Relaxed structures from a DFT study of an O vacancy near the interface of orthorhombic Hf0.5Zr0.5O2(100) on amorphous SiO2

They can include metastable forms and reference structures, such as a clean host or a free molecule. Learned potentials proposed many of the starting structures, and made any amorphous part.

A periodic cell (Hf50O347Si74Zr50, charge +2), relaxed in HSE06:
521
Lattice="11.3553 11.343 0 -11.2586 11.343 0 0 0 25.8547" pbc="T T T"
O -1.612 7.975 0.028
O -1.57 19.322 0.004
O -0.056 21.61 0.04
O 2.895 6.026 0.106
O -0.087 10.247 0.072
O -4.508 12.4 0.147
O 2.907 17.342 0.143
O -6.38 7.66 0.242
O 4.966 7.675 0.246
O 6.795 12.428 0.185
O 0.372 6.79 0.295
O -4.051 8.839 0.268
O 7.282 8.87 0.306
O -1.945 13.217 0.272
O 9.363 13.238 0.278
O 0.388 18.117 0.309
O -8.858 10.93 0.384
O 2.472 10.952 0.381
O -6.347 15.49 0.406
O 4.926 15.475 0.433
Zr 2.471 13.187 0.937
Zr -2.148 15.46 0.949
Zr -2.175 4.126 0.971
Hf 1.124 4.992 0.963
Zr -8.84 13.175 0.966
Hf 1.127 16.312 0.951
Hf -7.759 9.303 1.078
Hf 3.57 9.32 1.079
Zr -0.006 8.58 1.213
Zr 0.04 19.939 1.181
Zr 4.644 5.859 1.281
Zr -4.472 10.697 1.278
Zr 6.84 10.72 1.296
Zr 4.681 17.195 1.291
Hf -3.082 7.391 1.408
Hf -0.794 11.942 1.44
Hf 10.513 11.95 1.439
Hf -5.342 14.126 1.351
Hf 5.964 14.134 1.385
Hf -3.023 18.737 1.412
O -2.516 10.741 1.755
O 8.797 10.755 1.766
O -7.009 12.96 1.796
O 4.291 12.951 1.783
O -0.354 15.054 1.848
O -0.374 3.719 1.856
O -4.732 6.204 1.883
O 1.871 8.467 1.891
O -4.671 17.552 1.876
O 1.899 19.798 1.913
O -5.979 10.091 2.412
O 5.335 10.09 2.423
O -3.574 14.671 2.424
O 2.068 14.757 2.443
O 0.931 1.087 2.466
O 2.026 3.391 2.461
O 0.985 12.437 2.463
O 7.745 14.672 2.453
O -2.423 5.612 2.6
O 3.177 5.579 2.616
O -1.403 7.93 2.568
O -2.37 16.954 2.598
O -1.334 19.27 2.556
O -7.158 7.928 2.682
O 4.163 7.912 2.667
O -0.278 10.231 2.7
O -4.772 12.368 2.737
O 3.269 16.935 2.678
O -0.22 21.57 2.692
O 6.524 12.376 2.759
O 0.701 6.171 2.925
O -3.816 8.68 2.977
O 7.507 8.672 2.993
O -8.287 10.743 3.035
O 3.021 10.736 3.033
O -5.967 15.389 3.003
O 5.348 15.371 3.035
O 0.763 17.484 2.954
O -1.508 1.637 3.107
O -1.463 12.975 3.105
Zr 0.266 2.842 3.618
Zr 2.427 7.33 3.613
Zr -6.652 11.853 3.617
Zr 4.639 11.853 3.619
Zr 0.312 14.192 3.614
Zr -4.205 16.461 3.648
Zr 2.469 18.664 3.628
Zr -4.25 5.115 3.662
Zr -2.039 9.695 3.724
Zr 9.274 9.69 3.722
Hf 3.433 4.074 4.004
Hf -0.998 6.307 4.018
Hf -5.652 8.591 3.97
Hf 5.658 8.589 3.967
Hf -10.045 10.874 3.987
Hf 1.257 10.885 3.983
Hf -3.303 13.158 4.016
Hf 8.005 13.159 4.03
Hf 3.48 15.422 4.029
Hf -0.95 17.635 4.022
O -0.945 4.249 4.532
O -5.472 6.533 4.504
O 5.838 6.534 4.483
O 1.263 8.796 4.508
O -3.196 11.109 4.532
O 8.116 11.104 4.535
O -7.742 13.328 4.475
O 3.561 13.338 4.472
O -0.906 15.585 4.53
O 1.326 20.135 4.54
O 0.525 1.274 5.037
O -6.234 10.34 5.027
O 5.076 10.348 5.033
O 0.569 12.631 5.035
O 2.766 5.81 5.101
O -1.72 8.096 5.061
O -3.951 14.901 5.056
O 7.364 14.906 5.076
O -1.671 19.431 5.06
O 1.691 3.546 5.239
O -2.821 5.829 5.226
O 1.737 14.9 5.245
O -2.779 17.164 5.227
O 2.815 17.163 5.158
O -7.342 8.075 5.298
O 3.955 8.081 5.266
O -0.579 10.381 5.279
O -5.061 12.636 5.336
O 6.256 12.641 5.348
O -0.53 21.712 5.28
O 0.201 6.53 5.717
O -4.32 8.828 5.673
O 6.974 8.825 5.679
O -8.824 11.082 5.734
O 2.485 11.096 5.715
O -6.567 15.602 5.713
O 4.739 15.612 5.735
O 0.242 17.871 5.745
O -2.077 13.372 5.758
O 9.246 13.368 5.761
Zr -2.163 4.078 6.284
Zr 4.572 6.34 6.276
Zr 0.088 8.634 6.268
Zr -4.435 10.893 6.28
Zr 6.865 10.889 6.281
Zr -8.947 13.139 6.284
Zr 2.36 13.142 6.287
Zr -2.148 15.419 6.295
Zr 4.637 17.68 6.298
Zr 0.124 19.965 6.272
Hf -3.167 7.435 6.584
Hf -7.656 9.675 6.618
Hf 3.656 9.682 6.606
Hf -0.881 11.982 6.616
Hf 10.432 11.969 6.613
Hf -3.143 18.761 6.586
Hf 1.369 5.129 6.655
Hf -5.398 14.222 6.656
Hf 5.909 14.222 6.671
Hf 1.417 16.474 6.678
O -4.86 6.248 7.132
O 1.928 8.575 7.138
O -4.841 17.581 7.116
O -0.338 3.961 7.188
O 8.688 10.842 7.183
O -2.616 10.854 7.183
O -7.124 13.081 7.2
O 4.191 13.095 7.192
O -0.309 15.345 7.182
O 1.968 19.907 7.194
O 0.843 1.115 7.609
O -1.406 7.966 7.645
O -5.905 10.248 7.628
O 0.883 12.49 7.61
O -1.368 19.289 7.647
O 3.143 5.664 7.685
O 5.41 10.244 7.652
O -3.637 14.785 7.717
O 7.698 14.775 7.722
O -2.501 5.684 7.832
O -0.256 10.228 7.832
O -2.505 17.035 7.843
O 3.197 17.016 7.772
O -0.217 21.544 7.839
O -7.026 7.983 7.9
O 4.271 7.99 7.862
O 2.046 14.743 7.941
O 2.003 3.379 7.956
O -4.719 12.509 7.979
O 6.58 12.508 7.979
O 0.765 6.286 8.333
O -3.77 8.613 8.319
O 7.524 8.572 8.329
O -1.502 1.738 8.433
O -8.229 10.8 8.431
O 3.077 10.837 8.373
O -1.475 13.105 8.436
O -6.024 15.281 8.432
O 5.306 15.321 8.438
O 0.818 17.591 8.416
Zr -4.299 5.178 8.867
Zr 2.499 7.441 8.868
Zr 9.212 9.734 8.878
Zr -2.058 9.757 8.881
Zr 4.801 11.984 8.95
Zr -4.341 16.558 8.913
Zr 2.554 18.775 8.901
Zr 0.212 2.852 8.966
Zr -6.5 12.006 8.95
Zr 0.232 14.252 8.968
Hf -1.078 6.432 9.181
Hf -5.574 8.762 9.247
Hf -10.087 10.759 9.156
Hf 1.232 10.846 9.156
Hf -1.082 17.742 9.163
Hf 5.695 8.713 9.275
Hf 8.014 13.245 9.335
Hf -3.315 13.284 9.349
Hf 3.417 4.02 9.377
Hf 3.436 15.382 9.38
O -5.514 6.645 9.671
O 5.686 6.619 9.675
O 1.219 8.787 9.662
O 1.231 20.058 9.706
O -0.944 4.357 9.821
O -1.012 15.685 9.79
O -2.989 11.288 9.995
O 8.297 11.265 9.961
O 3.598 13.339 9.986
O 0.696 1.143 10.13
O 0.694 12.586 10.127
O -7.695 13.268 10.085
O 2.727 5.819 10.248
O -1.707 8.168 10.232
O -6.056 10.498 10.186
O 5.19 10.48 10.24
O -1.641 19.501 10.248
O -2.863 5.968 10.395
O -0.579 10.403 10.373
O 7.407 15.039 10.399
O -3.948 15.057 10.416
O 2.809 17.201 10.443
O -2.878 17.332 10.4
O -0.548 21.7 10.38
O 3.875 8.217 10.532
O -7.379 8.209 10.576
O -5.033 12.804 10.624
O 6.277 12.797 10.618
O 1.652 14.965 10.621
O 1.627 3.508 10.652
O 7.022 8.962 10.937
O 0.024 6.569 11.014
O -4.309 8.932 10.973
O -6.581 15.666 11.046
O -2.095 2.194 11.127
O 2.297 10.892 11.124
O 4.747 15.666 11.053
O -0.143 17.818 11.104
O -2.075 13.598 11.175
O -9.077 10.652 11.309
Zr 4.704 17.73 11.274
Zr 4.438 6.428 11.425
Zr 0.12 8.68 11.435
Zr -2.203 4.28 11.485
Zr 2.249 12.936 11.499
Zr -2.204 15.652 11.487
Zr 0.114 19.975 11.451
Zr -9.07 12.789 11.566
Zr -4.585 10.955 11.671
Zr 6.758 10.959 11.672
Hf -1.278 11.789 11.668
Hf 10.072 11.751 11.682
Hf -3.081 7.545 11.845
Hf -3.063 18.905 11.835
Hf 1.242 5.265 11.851
Hf 1.282 16.895 11.993
O 6.354 6.439 12.145
Hf -5.376 14.369 12.083
Hf 6.086 14.376 12.059
O -4.834 6.254 12.158
O 1.804 19.079 12.215
O 1.793 8.293 12.312
Hf 3.339 9.53 12.334
O -0.4 3.985 12.5
Hf -8.056 9.211 12.452
O -0.324 15.482 12.508
O 0.293 1.474 12.637
O 8.499 11.086 12.571
O -2.871 11.161 12.586
O 0.344 12.929 12.638
O 2.994 5.872 12.823
O -1.45 8.243 12.867
O -1.424 19.534 12.898
O -2.456 5.807 12.998
O -0.36 10.401 12.957
O 3.54 12.417 12.971
O -2.546 17.148 13.025
O -0.223 21.596 12.957
O -6.325 10.293 13.063
O 5.153 10.44 13.078
O -7.922 12.306 13.125
O -5.295 12.52 13.084
O 6.194 12.61 13.11
O -3.7 3.756 13.214
O -6.764 7.404 13.166
O 4.575 7.812 13.152
O 2.062 14.734 13.213
O -3.874 15.148 13.234
O 1.911 3.291 13.331
Si 0.438 14.356 13.348
Si 0.308 2.879 13.423
O -4.126 8.201 13.543
O 7.256 8.322 13.537
O 4.735 14.751 13.489
Si -5.211 7.053 13.586
Si 6.053 7.303 13.555
O -6.717 14.779 13.551
O 0.799 5.872 13.769
Si -6.558 11.763 13.788
Si 4.866 11.908 13.762
Si -1.011 9.336 13.999
O 1.082 17.064 14.005
Si -0.986 20.63 14.036
Si -3.585 16.514 14.124
Si -3.379 5.1 14.155
O 2.673 9.926 14.188
Si 2.264 6.191 14.321
O -8.718 9.331 14.318
Si 3.385 14.913 14.281
Si 3.204 3.57 14.4
O -4.763 5.873 14.621
O -4.903 17.398 14.577
O -0.312 2.708 14.849
O 0.252 8.8 14.83
O 3.368 16.422 14.837
O -0.089 14.243 14.854
O 0.165 19.931 14.925
O -2.173 9.634 15.08
O 9.119 9.78 15.058
O 2.937 4.971 15.156
O 2.463 7.519 15.211
Si 1.818 9.017 15.194
O -6.506 11.93 15.418
O 4.838 12.095 15.388
O 3.009 13.854 15.447
Si 1.964 17.061 15.354
O -2.516 5 15.513
O -2.806 16.359 15.541
Si 1.696 20.036 15.46
O -8.23 13.815 15.568
O 2.166 18.547 15.921
O 0.245 0.326 15.985
Si -0.483 13.203 15.977
O 0.367 11.877 16.068
O -2.059 12.854 16.13
Si -0.294 1.829 16.198
Si -7.01 13.16 16.379
Si 4.216 13.261 16.355
O -2.301 18.89 16.366
O -1.79 7.411 16.462
Si -2.152 8.989 16.579
Si 8.934 9.161 16.559
O 9.518 13.035 16.627
O -5.838 14.305 16.559
O 5.194 14.551 16.555
O 1.583 15.97 16.574
O 1.688 9.724 16.683
Si -2.157 17.333 16.672
Si -1.87 5.823 16.767
O -0.603 16.944 16.757
O 1.593 20.922 16.825
O -0.467 5.107 17.142
Si 0.447 10.635 17.174
Si 0.368 21.909 17.194
O 0.552 2.698 17.262
O -3.594 9.182 17.339
O -0.955 9.816 17.33
O 7.531 9.457 17.354
O -0.608 14.27 17.362
O -1.048 21.101 17.38
O 7.575 14.485 17.488
Si 0.268 15.835 17.486
Si -2.292 13.502 17.596
O -3.469 14.519 17.665
O 3.737 12.809 17.848
Si 6.103 15.007 17.815
O -7.501 12.797 17.884
Si -5.053 14.855 17.86
Si 8.794 13.574 17.959
Si -0.162 3.856 18.141
O -2.69 5.645 18.131
O -5.123 16.436 18.192
O 6.135 16.595 18.172
O -2.605 16.946 18.165
O -10.756 11.457 18.528
O 0.608 11.501 18.541
O -2.317 12.426 18.736
O -1.497 3.153 18.763
Si -4.28 9.009 18.827
Si 6.968 9.039 18.842
O 8.281 12.297 18.775
Si -3.979 5.923 19.026
Si -3.939 17.225 19.021
O 7.224 7.468 19.054
O -5.559 13.993 19.118
O 5.57 14.169 19.087
O 0.491 15.902 19.065
O -5.884 9.054 19.167
O 5.389 9.152 19.242
O 0.776 4.299 19.349
O -3.936 7.51 19.301
Si 4.297 13.217 19.342
Si -6.948 13.186 19.368
O 1.314 18.314 19.632
O 1.352 6.861 19.691
O -3.664 10.253 19.667
O 0.878 9.407 19.824
O 7.79 9.951 19.889
Si 0.317 10.882 20.018
Si -2.628 11.428 20
O 0.667 20.787 20.005
Si 8.494 11.387 20.085
O -6.6 11.823 20.12
O 4.759 11.909 20.143
Si 0.311 22.341 20.054
Si 1.113 16.837 20.252
O -3.911 5.177 20.447
Si 1.217 5.412 20.399
O -1.239 10.763 20.382
O 10.035 11.181 20.429
O -7.863 14.036 20.407
O 3.302 13.987 20.374
O -8.217 8.721 20.461
O -3.773 16.595 20.486
Si 1.601 8.2 20.561
O 3.159 8.586 20.623
Si -6.612 8.793 20.617
Si 1.589 19.619 20.555
Si 4.743 8.816 20.708
O 2.554 16.363 20.749
O 2.669 5.092 20.992
O -10.187 11.808 21.137
O 0.968 11.774 21.168
O -3.146 12.374 21.169
O -6.121 15.758 21.229
O 5.032 15.775 21.215
O 7.873 12.189 21.306
O -6.096 7.449 21.358
O 5.397 7.503 21.394
Si 3.53 15.262 21.383
Si 3.639 3.923 21.47
O 0.18 16.898 21.576
O 0.205 5.528 21.661
O -6.203 9.932 21.699
Si -6.536 11.5 21.706
Si 4.705 11.556 21.734
Si -4.63 16.031 21.738
Si 6.55 16.005 21.688
O 5.08 9.998 21.762
O 0.867 8.024 21.999
O 1.034 19.307 22.046
O 7.204 14.631 22.194
O -3.962 14.654 22.223
O 3.252 11.772 22.335
O -7.931 11.777 22.417
O -5.421 12.414 22.433
Si -3.946 13.057 22.373
Si 7.2 13.051 22.451
Si -9.51 12.014 22.578
Si 1.693 11.986 22.583
O 5.694 12.492 22.599
Si 0.413 6.674 22.798
Si 0.46 17.972 22.784
O -4.865 5.763 22.874
Si -5.863 7.038 22.912
Si 5.548 7.061 22.946
O -4.722 17.118 22.931
O 3.284 15.057 22.975
O 3.453 3.663 23.064
O 1.455 2.15 23.163
O 1.373 13.457 23.169
O 4.131 6.764 23.641
O -0.923 6.749 23.691
O -10.048 10.941 23.679
O 1.224 10.901 23.697
O -0.882 18.078 23.67
O 4.102 18.073 23.652
O 1.643 6.361 23.778
O -5.143 8.225 23.768
O 6.251 8.249 23.805
O -3.152 12.766 23.755
O 8.086 12.82 23.787
O 1.641 17.591 23.806
Si 2.492 14.207 24.115
Si 2.557 2.859 24.159
Si 2.854 7.008 24.644
Si 2.836 18.302 24.664
O 3.331 13.113 24.939
O -7.922 13.083 25.003
O 2.7 8.522 25.179
O 2.671 19.819 25.194
Si -1.102 6.438 25.285
Si -5.434 8.681 25.271
Si 5.912 8.706 25.295
Si -10.159 11.105 25.267
Si 1.153 11.089 25.283
Si -3.318 13.242 25.27
Si 7.973 13.278 25.303
Si -1.073 17.779 25.27
O 1.899 3.589 25.508
O 1.88 14.928 25.486
O -0.584 16.136 25.533
O -0.603 4.804 25.557
O -3.807 14.74 25.64
O -6.101 10.105 25.654
O 5.238 10.129 25.668
O 7.49 14.771 25.69
O 0.599 1.226 25.794
O -2.648 5.889 25.845
O 0.641 12.554 25.797
O -2.615 17.237 25.839
